Relaxed structures: amorphous SiO2/HfO2 with an oxide layer of 75% Ta and 25% W

Each slab has the added oxide between SiO2 below and HfO2 above. Learned potentials melted, quenched and relaxed it. DFT then relaxed only its middle, for up to 12 steps.

A slab (Hf24O117Si24Ta6W2), relaxed in r2SCAN:
173
Lattice="10.5 0 0 0 10.5 0 0 0 30" pbc="T T F"
O 3.003 5.303 5.218
O 2.218 7.992 5.251
O 0.328 6.162 5.451
O 0.389 10.054 5.488
O 3.007 0.001 5.781
O 3.948 2.685 5.772
Si 1.937 6.441 5.756
O 8.006 0.011 5.909
O 5.602 4.932 5.998
O 9.13 8.247 5.977
Si 1.809 9.397 6.013
Si 4.059 4.326 6.064
O 8.254 5.712 6.216
Si 9.542 6.713 6.329
Si 9.46 9.825 6.272
Si 3.913 1.186 6.49
O 5.473 0.71 6.646
Si 6.841 5.403 6.995
Si 6.946 0.243 7.152
O 0.823 4.015 7.194
O 2.064 6.485 7.381
O 3.537 4.511 7.545
O 1.465 8.93 7.576
O 6.519 6.773 7.819
O 9.767 10.467 7.762
O 3.166 1.264 7.936
O 10.076 6.903 7.856
O 6.835 9.361 8.022
O 7.665 1.368 8.104
O 7.048 4.171 8.051
Si 1.074 7.456 8.216
Si 0.496 3.648 8.62
Si 9.141 1.09 8.778
Si 6.793 7.977 8.878
O 10.055 2.446 9.014
Si 3.855 4.82 9.088
O 3.686 9.559 9.248
Si 2.867 0.454 9.361
Si 6.596 4.041 9.607
O 5.366 5.087 9.633
O 3.112 6.062 9.723
O 3.389 3.46 9.795
O 1.143 7.584 9.794
O 8.091 7.939 9.816
O 5.515 7.86 9.857
O 1.346 0.174 9.965
O 5.924 2.6 9.977
O 0.923 4.324 10.002
O 9.246 0.508 10.295
Si 4.399 8.814 10.487
O 3.657 1.165 10.592
Si 4.428 2.57 10.663
O 7.744 4.447 10.7
Si 2.252 6.922 10.746
Si 0.085 10.362 11.002
O 3.236 8.051 11.33
Si 8.622 8.101 11.336
O 10.048 8.845 11.316
Si 1.038 4.479 11.633
O 5.197 9.726 11.563
O 1.526 6.012 11.854
O 8.843 6.597 11.875
Si 8.593 5.011 11.966
O 4.586 3.226 12.102
O 10.016 4.259 12.133
O 7.575 8.88 12.341
O 2.08 3.547 12.427
O 0.45 0.314 12.52
Si 6.033 9.106 12.796
O 5.439 7.613 13.159
Si 3.475 3.433 13.335
O 7.871 4.816 13.42
O 4.352 4.895 13.762
O 2.85 7.203 13.799
O 3.862 1.952 13.983
O 5.671 10.038 14.078
W 4.361 6.617 14.307
Ta 0.753 10.148 14.329
O 2.68 10.094 14.28
O 2.559 3.832 14.826
O 10.102 8.645 14.838
Ta 4.224 0.402 15.017
Ta 7.792 5.456 15.193
O 0.281 1.007 15.282
O 6.293 6.426 15.276
O 5.505 1.59 16.001
O 9.217 6.386 16
O 3.88 6.864 16.089
O 7.403 3.972 16.224
O 2.861 1.494 16.395
O 1.376 9.096 16.396
W 2.761 3.251 16.487
O 4.079 9.58 16.556
Ta 10.123 8.046 16.665
O 8.504 8.954 17.047
Ta 6.446 2.574 17.22
O 4.318 3.917 17.188
Ta 2.881 8.157 17.155
O 1.282 3.834 17.305
O 1.208 6.899 17.425
O 7.814 1.432 17.544
O 10.339 9.096 18.637
Hf 8.356 10.219 18.574
O 3.518 7.029 18.669
O 5.543 1.773 18.758
O 6.458 4.056 18.762
O 2.779 9.356 18.835
O 9.549 4.031 18.857
Hf 0.782 5.172 18.904
O 9.611 6.571 18.881
O 6.316 9.687 18.962
O 9.912 1.093 19.05
O 2.75 1.451 19.114
O 6.373 6.62 19.052
Hf 4.649 5.286 19.2
Hf 4.509 0.101 19.303
O 2.757 4.581 19.256
Hf 1.139 0.109 19.421
Hf 8.025 5.321 19.419
O 8.279 9.057 20.316
Hf 9.665 2.616 20.427
Hf 9.964 7.913 20.408
Hf 6.415 8.107 20.411
Hf 6.312 2.635 20.52
Hf 2.718 2.91 20.526
O 0.865 3.816 20.533
Hf 2.893 7.878 20.473
O 1.156 6.552 20.627
O 4.637 3.835 20.656
O 4.565 9.072 20.684
O 7.941 1.342 20.828
O 7.98 3.892 20.838
O 1.151 9.132 20.817
O 4.491 6.498 20.919
O 4.642 1.239 20.982
O 1.04 1.374 21
O 8.111 6.63 20.971
O 2.811 2.463 22.592
O 6.308 2.464 22.588
O 9.809 2.465 22.589
O 2.811 7.711 22.576
O 6.315 7.714 22.575
O 9.818 7.711 22.573
O 2.815 5.181 22.775
O 6.313 5.185 22.767
O 9.813 5.184 22.773
O 2.813 10.436 22.78
O 6.311 10.438 22.783
O 9.814 10.438 22.777
Hf 1.063 1.052 23.071
Hf 4.562 1.053 23.075
Hf 8.063 1.053 23.072
Hf 1.065 6.299 23.055
Hf 4.563 6.3 23.054
Hf 8.063 6.302 23.053
Hf 2.813 3.716 24.174
Hf 6.312 3.72 24.169
Hf 9.811 3.717 24.171
Hf 2.812 8.96 24.163
Hf 6.314 8.962 24.165
Hf 9.815 8.96 24.161
O 1.058 2.418 24.546
O 4.564 2.421 24.549
O 8.061 2.423 24.545
O 1.063 7.663 24.531
O 4.566 7.668 24.527
O 8.066 7.669 24.527
O 1.063 4.861 24.589
O 4.564 4.866 24.589
O 8.06 4.867 24.587
O 1.063 10.105 24.593
O 4.559 10.109 24.598
O 8.066 10.109 24.593

A slab (Hf24O117Si24Ta6W2), relaxed in r2SCAN:
173
Lattice="10.5 0 0 0 10.5 0 0 0 30" pbc="T T F"
O 2.867 2.865 5.347
O 5.545 3.432 5.314
O 0.218 3.483 5.309
O 0.972 0.906 5.445
O 7.656 1.917 5.383
O 0.403 8.743 5.502
O 8.999 10.304 5.502
O 10.279 6.094 5.62
O 8.203 4.44 5.718
Si 1.363 2.436 5.836
Si 7.058 3.302 5.931
O 2.228 7.192 6.032
Si 0.024 10.211 6.024
Si 9.795 4.607 6.069
Si 7.805 0.562 6.247
Si 4.264 2.882 6.193
Si 0.621 7.326 6.242
O 6.435 10.212 6.243
O 4.045 9.175 6.492
O 4.459 1.349 6.722
Si 3.308 7.849 7.041
Si 5.028 10.358 7.025
O 4.31 6.599 7.331
O 1.403 2.57 7.457
O 6.815 3.069 7.501
O 4.238 3.925 7.451
O 10.083 4.404 7.681
O 0.079 10.281 7.661
O 8.265 0.832 7.792
O 0.199 7.421 7.827
O 2.075 5.135 7.862
Si 3.682 5.298 8.084
Si 1.043 3.939 8.257
O 2.537 8.238 8.43
O 5.268 10.115 8.605
Si 9.358 0.05 8.713
Si 6.967 3.297 9.088
Si 1.165 7.673 9.105
O 8.725 9.162 9.165
O 8.494 2.946 9.362
O 4.05 5.604 9.638
O 5.771 2.402 9.715
O 0.61 3.39 9.758
O 6.843 4.766 9.768
O 9.928 0.939 9.936
O 1.288 6.3 10.008
Si 9.776 2.541 10.212
O 7.768 7.082 10.244
O 0.713 8.756 10.217
Si 5.285 9.7 10.166
O 4.59 8.243 10.3
Si 8.077 8.626 10.528
Si 4.392 6.714 10.8
O 6.773 9.526 10.799
O 4.67 0.428 11.038
Si 7.138 5.796 10.969
Si 5.149 1.99 11.157
O 3.819 2.85 11.541
Si 1.682 6.115 11.59
O 5.706 6.216 11.605
O 9.275 2.722 11.739
O 3.161 6.72 11.83
Si 0.215 8.624 11.765
O 9.1 8.763 11.769
O 1.72 4.557 12.036
O 6.415 2.245 12.17
O 8.117 5.354 12.188
O 0.66 7.151 12.349
Si 2.681 3.351 12.614
O 0.867 9.825 12.594
O 1.753 2.06 13.052
Ta 8.103 2.121 13.148
O 9.629 1.126 13.666
Si 8.412 5.282 13.792
O 3.423 3.865 13.917
Ta 0.93 0.631 13.966
O 7.227 0.648 14.083
O 8.133 3.698 14.175
O 9.941 5.661 14.279
O 7.589 6.377 14.617
O 9.714 8.681 14.678
O 2.298 10.07 14.827
O 4.239 7.753 14.922
O 5.385 5.046 15.112
O 6.633 8.79 15.2
W 10.311 7.215 15.332
O 5.48 1.847 15.417
Ta 5.861 6.853 15.437
Ta 4.444 3.374 15.507
O 1.543 7.537 15.52
W 6.427 0.028 15.632
O 0.404 0.971 15.875
O 2.685 2.472 16.003
Ta 3.182 8.847 16.05
O 4.742 10.046 16.466
O 7.544 0.284 16.908
O 9.633 7.047 16.968
Ta 1.694 1.443 17.15
O 5.739 6.948 17.211
O 4.456 3.806 17.252
O 2.503 10.306 17.525
O 3.121 7.838 17.596
O 0.42 1.922 18.616
O 2.947 1.988 18.763
O 5.495 1.797 18.915
O 3.058 5.316 18.935
O 8.286 5.303 18.88
Hf 4.363 6.93 18.939
O 8.145 8.828 18.864
O 0.171 8.903 18.912
Hf 4.273 0.2 19.033
O 8.387 1.873 18.983
O 0.261 5.295 18.991
O 5.199 8.913 19.028
O 5.551 5.245 19.07
Hf 9.404 7.084 19.119
Hf 9.245 0 19.213
Hf 4.231 3.645 19.245
Hf 9.391 3.651 19.319
O 2.682 0.004 20.328
O 2.716 7.338 20.316
Hf 6.835 1.849 20.444
Hf 1.598 1.89 20.431
Hf 1.664 5.451 20.374
Hf 6.721 8.809 20.406
Hf 1.448 8.861 20.444
Hf 6.901 5.366 20.473
O 7.977 7.116 20.63
O 7.907 0.045 20.686
O 2.678 3.589 20.699
O 0.116 0.202 20.813
O 7.987 3.61 20.753
O 0.179 7.116 20.849
O 5.441 7.088 20.844
O 5.385 0.153 20.86
O 0.155 3.446 20.865
O 5.462 3.508 20.917
O 1.31 1.844 22.538
O 6.559 1.843 22.536
O 1.312 5.345 22.539
O 6.562 5.346 22.539
O 1.311 8.844 22.538
O 6.561 8.844 22.539
O 4.032 1.842 22.733
O 9.283 1.842 22.732
O 4.032 5.34 22.733
O 9.283 5.341 22.734
O 4.033 8.84 22.734
O 9.282 8.841 22.734
Hf 5.146 0.091 23.021
Hf 10.396 0.091 23.021
Hf 5.146 3.591 23.021
Hf 10.398 3.591 23.022
Hf 5.147 7.091 23.023
Hf 10.397 7.092 23.022
Hf 2.56 1.84 24.122
Hf 7.81 1.84 24.122
Hf 2.561 5.339 24.124
Hf 7.811 5.339 24.123
Hf 2.561 8.838 24.123
Hf 7.811 8.839 24.122
O 1.265 0.093 24.495
O 3.706 0.089 24.544
O 6.514 0.095 24.494
O 8.956 0.089 24.544
O 1.264 3.593 24.496
O 3.707 3.59 24.547
O 6.515 3.594 24.494
O 8.957 3.59 24.546
O 1.264 7.095 24.498
O 3.705 7.087 24.546
O 6.514 7.094 24.497
O 8.955 7.089 24.546

A slab (Hf24O117Si24Ta6W2), relaxed in r2SCAN:
173
Lattice="10.5 0 0 0 10.5 0 0 0 30" pbc="T T F"
O 1.528 5.65 5.256
O 10.086 7.745 5.355
O 7.409 8.107 5.444
O 4.692 8.739 5.397
O 2.846 0.21 5.505
O 0.362 1.265 5.531
O 2.357 2.89 5.457
O 3.949 4.829 5.881
Si 0.961 7.053 5.937
O 2.122 8.178 5.876
O 8.904 10.155 5.925
Si 1.901 1.433 6.019
Si 2.369 4.428 6.011
Si 8.849 8.543 6.076
Si 3.306 9.261 6.103
O 8.444 2.309 6.157
O 6.804 4.389 6.169
Si 5.981 8.136 6.207
Si 9.491 1.085 6.377
Si 5.364 5.053 6.651
O 5.612 6.641 6.69
Si 8.04 3.655 6.98
O 9.398 4.539 7.232
O 1.598 4.3 7.466
O 0.579 6.617 7.455
O 6.166 9.104 7.515
O 1.927 1.31 7.652
O 8.875 8.168 7.651
O 3.611 9.394 7.703
O 9.86 1.13 7.964
Si 0.256 5.11 7.97
O 5.057 4.369 8.081
O 7.438 3.297 8.457
Si 4.966 9.235 8.594
Si 0.757 1.27 8.768
Si 6.069 3.853 9.199
Si 8.721 8.033 9.228
O 7.595 6.902 9.367
O 5.125 7.814 9.494
O 1.023 10.293 9.477
O 0.129 5.071 9.574
O 4.973 10.484 9.616
O 5.334 2.594 9.818
O 8.226 9.419 9.9
O 0.644 2.373 9.97
O 10.043 7.518 9.982
O 6.055 5.13 10.203
Si 6.215 6.759 10.171
Si 5.409 1.205 10.587
Si 0.18 6.225 10.724
O 6.941 0.956 11
Si 1.491 9.866 10.959
O 1.724 6.52 11.137
O 2.787 8.905 11.052
Si 8.16 10.429 11.141
O 9.472 0.847 11.212
Si 0.315 1.71 11.431
O 1.63 0.794 11.735
O 6.485 7.134 11.725
O 4.52 1.463 11.905
O 0.332 9.116 11.852
Si 2.652 7.544 11.975
O 9.94 5.796 12.095
O 4.026 6.816 12.325
O 7.904 9.653 12.55
O 10.497 2.414 12.866
Si 5.463 7.177 12.982
Si 4.792 2.149 13.368
O 5.828 3.414 13.447
O 2.019 8.02 13.412
Si 0.574 8.759 13.423
O 5.499 8.717 13.5
O 3.363 2.65 13.967
O 8.199 4.796 13.953
Ta 9.769 5.831 14.04
O 9.967 7.763 13.971
O 5.647 0.919 14.085
O 5.817 6.102 14.143
Ta 6.841 9.946 14.089
O 0.561 10.179 14.253
Ta 10.135 1.296 14.393
O 0.773 4.898 14.518
O 8.373 0.785 14.576
Ta 6.544 4.497 14.91
Hf 2.14 3.488 15.325
O 7.376 8.695 15.381
O 0.458 2.397 15.576
O 8.016 3.15 15.799
O 8.979 6.394 15.847
O 5.313 3.188 15.902
O 4.239 7.569 16.024
O 4.542 10.418 16.2
O 2.865 1.978 16.63
O 6.525 5.34 16.714
O 6.584 1.086 16.85
O 2.638 4.589 16.82
Ta 7.894 7.497 16.854
Ta 4.62 1.881 17.03
O 9.495 0.946 17.131
W 4.34 8.88 17.098
W 8.047 2.022 17.167
O 9.139 8.653 17.497
O 2.571 9.171 17.557
O 6.234 8.679 17.694
O 4.7 3.34 18.473
O 7.813 3.327 18.465
O 7.654 6.467 18.642
O 4.707 0.838 18.826
Hf 2.853 4.777 18.753
Hf 6.273 4.853 18.777
O 1.266 5.892 18.851
O 4.515 5.975 18.873
Hf 9.668 10.108 18.884
O 0.955 0.736 19.008
O 7.875 0.843 19.024
O 4.359 8.858 19.174
Hf 2.374 9.75 19.489
Hf 6.315 9.821 19.516
O 0.543 8.747 19.59
O 8.227 9.021 19.884
O 2.595 3.126 20.01
Hf 4.53 2.129 20.388
O 9.788 3.176 20.395
Hf 0.892 2.041 20.529
Hf 8.052 2.22 20.529
O 6.254 3.261 20.462
Hf 1.03 6.955 20.453
Hf 4.412 7.228 20.531
Hf 7.878 7.179 20.545
O 6.273 5.849 20.815
O 2.655 8.271 20.821
O 2.797 0.693 20.944
O 9.697 0.657 20.933
O 6.107 8.361 20.866
O 6.13 0.72 20.999
O 2.815 5.789 20.955
O 9.668 6.271 20.958
O 0.965 1.832 22.612
O 4.465 1.831 22.614
O 7.968 1.834 22.613
O 0.968 7.081 22.611
O 4.466 7.081 22.609
O 7.966 7.083 22.611
O 0.97 4.555 22.807
O 4.468 4.554 22.808
O 7.968 4.556 22.807
O 0.972 9.806 22.809
O 4.469 9.805 22.809
O 7.968 9.806 22.808
Hf 2.721 0.42 23.099
Hf 6.219 0.42 23.098
Hf 9.72 0.419 23.096
Hf 2.719 5.669 23.095
Hf 6.218 5.67 23.095
Hf 9.719 5.67 23.094
Hf 0.969 3.083 24.196
Hf 4.469 3.084 24.198
Hf 7.969 3.084 24.196
Hf 0.97 8.333 24.195
Hf 4.468 8.332 24.196
Hf 7.967 8.334 24.195
O 2.716 1.792 24.568
O 6.218 1.791 24.568
O 9.719 1.788 24.568
O 2.719 4.232 24.625
O 6.219 4.232 24.622
O 9.719 4.229 24.619
O 2.721 7.041 24.565
O 6.217 7.04 24.566
O 9.717 7.038 24.566
O 2.719 9.482 24.627
O 6.218 9.481 24.624
O 9.719 9.478 24.619

A slab (Hf24O117Si24Ta6W2), relaxed in r2SCAN:
173
Lattice="10.5 0 0 0 10.5 0 0 0 30" pbc="T T F"
O 2.196 9.582 5.188
O 3.457 1.497 5.328
O 4.907 9.695 5.347
O 2.229 6.995 5.473
O 3.56 4.339 5.571
O 10.252 8.343 5.704
Si 3.481 10.419 5.759
Si 1.383 8.343 5.907
O 7.583 8.795 5.958
Si 2.72 5.62 6.237
Si 3.714 2.834 6.258
Si 6.082 9.27 6.423
O 9.355 0.16 6.544
O 10.402 2.577 6.468
O 1.267 4.969 6.558
Si 9.071 9.065 6.615
O 5.261 2.635 6.778
O 6.335 0.138 7.239
Si 0.986 3.529 7.232
Si 9.438 1.567 7.324
O 5.471 8.047 7.287
O 2.467 2.821 7.354
O 3.37 10.364 7.399
O 7.912 2.169 7.477
O 3.667 6.087 7.484
O 1.453 8.596 7.513
Si 6.341 1.71 7.594
O 9.073 8.654 8.203
Si 4.519 7.212 8.296
Si 2.511 9.425 8.417
O 0.241 3.894 8.605
O 10.253 1.353 8.718
O 9.43 6.233 8.944
O 3.45 8.221 9.007
O 5.896 1.893 9.144
O 5.488 6.524 9.402
Si 9.168 7.859 9.546
O 1.738 10.295 9.527
Si 10.215 4.952 9.698
Si 0.193 0.199 9.882
O 7.766 7.708 10.303
O 10.005 9.19 10.283
Si 5.313 1.875 10.633
O 0.904 5.659 10.552
O 9.454 3.874 10.697
Si 6.288 7.148 10.675
O 4.622 0.428 10.934
O 4.35 3.15 10.926
O 0.113 1.251 11.122
O 5.387 8.398 11.14
O 6.506 1.983 11.722
Si 9.985 2.673 11.682
O 2.131 7.635 11.783
Si 1.68 6.066 11.907
O 6.434 6.057 11.861
Si 4.993 9.711 11.954
O 3.014 5.15 12.096
Si 3.938 3.83 12.351
O 0.584 3.377 12.641
O 8.832 2.138 12.655
O 3.71 9.441 12.9
O 6.28 10.126 12.86
O 3.005 2.713 13.123
Si 2.351 8.599 13.065
Ta 7.305 1.189 13.218
O 0.688 6.051 13.194
O 7.733 7.793 13.2
O 1.126 9.632 13.324
O 5.104 4.022 13.431
Si 6.742 6.479 13.417
O 8.972 10.139 13.952
O 5.362 6.94 14.127
Ta 1.507 2.912 14.231
O 7.624 5.481 14.316
O 2.425 7.615 14.382
Si 8.507 8.546 14.374
Si 0.118 10.293 14.394
O 0.491 1.363 14.45
O 6.38 1.884 14.585
O 9.988 7.953 14.643
O 9.024 3.186 15.062
O 1.25 4.516 15.146
Ta 0.688 6.421 15.098
Hf 4.998 3.339 15.357
Hf 4.005 6.842 15.534
O 2.998 2.257 15.628
O 7.504 8.695 15.627
O 3.943 4.965 15.741
W 8.323 4.497 15.893
O 9.643 5.894 16.004
O 0.277 9.914 15.969
O 6.545 4.138 16.247
O 3.596 10.007 16.168
O 1.849 6.868 16.686
O 5.166 7.604 16.913
W 3.376 0.978 17.008
O 4.991 1.975 17.163
O 9.034 1.349 17.335
Ta 6.8 8.322 17.388
O 1.564 1.123 17.641
O 8.784 4.088 17.6
Ta 10.146 10.453 17.672
O 8.725 9.163 17.888
O 7.588 6.873 18.245
O 3.463 5.667 18.604
Ta 2.146 6.898 18.703
O 6.237 9.448 18.735
O 3.762 0.588 18.823
O 0.197 6.302 18.926
Hf 8.757 2.613 19.001
O 3.159 8.41 19.015
O 0.401 8.948 18.957
O 0.241 3.489 19.139
O 6.869 3.6 19.121
Hf 9.21 7.56 19.249
O 3.541 3.137 19.285
Hf 5.41 2.134 19.429
O 10.23 0.968 19.528
Hf 1.76 2.208 19.555
O 7.374 1.197 19.674
Hf 3.7 4.825 20.535
Hf 3.627 9.715 20.523
Hf 0.119 4.88 20.591
O 5.369 5.898 20.598
O 1.957 5.987 20.569
O 8.773 6.056 20.607
Hf 6.822 9.999 20.615
Hf 7.013 4.88 20.669
Hf 0.365 9.943 20.735
O 2.004 0.661 20.773
O 5.182 0.684 20.828
O 8.845 8.934 20.854
O 8.876 3.479 20.995
O 5.343 3.392 21.116
O 5.308 8.693 21.13
O 1.759 3.486 21.154
O 1.852 8.687 21.184
O 0.079 9.863 22.738
O 3.575 9.861 22.738
O 7.077 9.862 22.74
O 0.079 4.614 22.756
O 3.578 4.613 22.757
O 7.08 4.615 22.756
O 0.08 2.091 22.947
O 3.583 2.089 22.946
O 7.082 2.091 22.948
O 0.079 7.336 22.939
O 3.58 7.337 22.941
O 7.079 7.336 22.94
Hf 1.832 3.205 23.242
Hf 5.331 3.205 23.243
Hf 8.83 3.207 23.242
Hf 1.83 8.454 23.223
Hf 5.33 8.453 23.222
Hf 8.83 8.452 23.223
Hf 0.081 0.616 24.326
Hf 3.581 0.615 24.326
Hf 7.082 0.616 24.327
Hf 0.079 5.872 24.336
Hf 3.579 5.873 24.337
Hf 7.079 5.873 24.337
O 1.828 4.581 24.711
O 5.329 4.581 24.711
O 8.828 4.581 24.712
O 1.831 9.828 24.691
O 5.328 9.827 24.689
O 8.833 9.826 24.691
O 1.831 1.766 24.762
O 5.333 1.766 24.765
O 8.831 1.765 24.764
O 1.829 7.022 24.756
O 5.329 7.023 24.758
O 8.829 7.022 24.758

A slab (Hf24O117Si24Ta6W2), relaxed in r2SCAN:
173
Lattice="10.5 0 0 0 10.5 0 0 0 30" pbc="T T F"
O 2.8 1.732 5.189
O 3.78 4.45 5.282
O 2.109 9.531 5.422
O 5.702 6.305 5.537
O 2.849 6.98 5.614
Si 4.111 5.93 5.933
Si 3.501 2.99 5.971
O 8.087 7.658 6.008
Si 2.239 0.499 6.12
O 0.204 7.961 6.32
Si 1.842 8.138 6.263
O 8.111 5.045 6.41
Si 7.133 6.383 6.41
O 0.777 1.049 6.547
O 4.866 2.257 6.462
O 9.102 10.183 6.525
O 8.94 2.442 6.835
Si 9.228 8.556 6.777
Si 9.775 1.052 7.134
O 2.535 3.349 7.236
O 3.264 0.193 7.401
Si 8.142 3.76 7.435
O 4.159 5.885 7.557
O 6.579 3.515 7.713
O 2.259 8.384 7.832
Si 5.511 2.351 7.936
O 6.653 6.576 7.952
O 4.837 8.443 7.966
Si 3.508 9.333 8.295
Si 5.133 6.892 8.4
O 8.918 8.432 8.368
O 6.283 1.079 8.582
O 9.939 0.973 8.754
Si 2.794 3.078 8.805
O 8.663 4.085 8.946
O 4.367 2.756 9.005
O 1.842 1.872 9.241
O 2.494 4.369 9.788
Si 8.398 8.804 9.823
Si 0.515 1.278 9.925
O 3.646 9.611 9.867
O 4.793 6.599 9.962
O 7.813 10.28 10.148
Si 6.701 0.946 10.151
O 6.532 4.735 10.155
Si 7.852 3.854 10.347
O 7.205 7.839 10.346
O 7.406 2.317 10.611
O 0.986 10.462 10.743
O 9.677 8.517 10.752
Si 5.489 5.559 11.018
O 5.373 0.639 11.061
O 10.403 2.256 11.055
Si 4.353 9.873 11.309
Si 2.853 4.354 11.381
O 4.452 4.469 11.599
O 8.535 4.419 11.681
Si 6.704 7.918 11.901
O 2.234 2.986 11.956
O 5.356 8.802 11.994
O 6.211 6.397 12.224
Si 9.59 8.194 12.323
O 3.042 9.876 12.299
Si 1.432 10.181 12.269
O 2.432 5.672 12.352
Si 0.64 2.653 12.472
O 9.714 6.613 12.547
O 0.381 4.326 12.688
Si 9.435 5.053 12.848
O 7.999 8.481 12.761
O 0.38 9.065 12.905
O 1.367 1.081 13.148
O 9.936 2.294 13.629
O 4.273 2.363 14.133
W 2.014 5.417 14.15
O 8.934 4.719 14.357
O 7.225 2.086 14.547
O 2.136 3.686 14.465
O 0.539 6.27 14.726
Hf 2.456 1.629 14.99
O 3.369 6.153 15.015
W 5.658 2.71 15.188
Ta 9.065 2.581 15.253
O 3.776 0.209 15.429
O 5.834 4.456 15.359
O 1.335 0.055 16.066
O 0.118 3.343 16.096
O 9.259 0.967 16.213
Hf 9.904 5.312 16.284
O 8.237 3.882 16.531
O 3.232 8.161 16.629
O 1.632 5.242 16.657
O 5.369 2.132 16.819
O 2.552 2.331 16.796
O 8.37 6.546 16.894
Ta 3.092 9.966 17.008
Hf 6.794 5.164 17.204
Ta 3.183 6.285 17.187
O 4.975 6.022 17.267
O 9.48 8.899 17.419
Ta 10.408 0.029 17.468
Hf 1.391 3.476 17.952
O 0.091 1.884 18.326
O 10.27 4.904 18.286
O 4.205 0.168 18.367
O 1.736 10.093 18.448
O 6.358 3.8 18.569
Ta 8.238 7.78 18.619
O 6.811 8.926 18.582
O 3.036 4.639 18.655
O 2.586 7.158 18.773
Hf 5.161 2.093 18.98
O 7.183 6.133 19.019
O 6.794 1.101 19.124
O 9.861 10.382 19.384
O 9.98 7.292 19.597
O 3.095 2.154 19.656
Hf 2.97 0.085 20.234
O 0.955 3.529 20.203
Hf 9.986 1.851 20.269
O 8.722 3.523 20.276
Hf 10.153 5.241 20.288
O 4.255 8.818 20.336
Hf 6.947 4.54 20.42
Hf 6.685 10.108 20.353
Ta 3.078 7.404 20.533
O 5.089 3.482 20.63
Hf 3.131 4.041 20.58
O 8.161 8.601 20.551
Hf 10.156 9.013 20.768
O 4.891 0.718 20.918
O 4.396 6.031 20.942
O 1.662 8.716 20.865
O 1.175 0.845 21.037
O 1.538 5.955 21.01
O 8.372 0.784 21.095
O 8.375 5.859 21.122
O 3.083 4.729 22.63
O 6.583 4.728 22.632
O 10.083 4.73 22.634
O 3.084 9.978 22.631
O 6.583 9.979 22.632
O 10.082 9.98 22.63
O 3.084 2.005 22.827
O 6.584 2.006 22.828
O 10.083 2.006 22.828
O 3.084 7.256 22.828
O 6.585 7.255 22.828
O 10.085 7.258 22.825
Hf 1.332 0.893 23.113
Hf 4.834 0.893 23.115
Hf 8.332 0.894 23.115
Hf 1.333 6.144 23.116
Hf 4.833 6.143 23.116
Hf 8.334 6.143 23.116
Hf 3.084 3.479 24.214
Hf 6.583 3.48 24.216
Hf 10.084 3.479 24.216
Hf 3.084 8.729 24.215
Hf 6.585 8.728 24.215
Hf 10.084 8.728 24.214
O 1.333 2.333 24.639
O 4.833 2.333 24.64
O 8.334 2.335 24.64
O 1.337 4.774 24.588
O 4.83 4.774 24.589
O 8.33 4.775 24.59
O 1.332 7.583 24.64
O 4.834 7.583 24.64
O 8.336 7.583 24.64
O 1.332 10.024 24.586
O 4.833 10.023 24.588
O 8.332 10.024 24.588
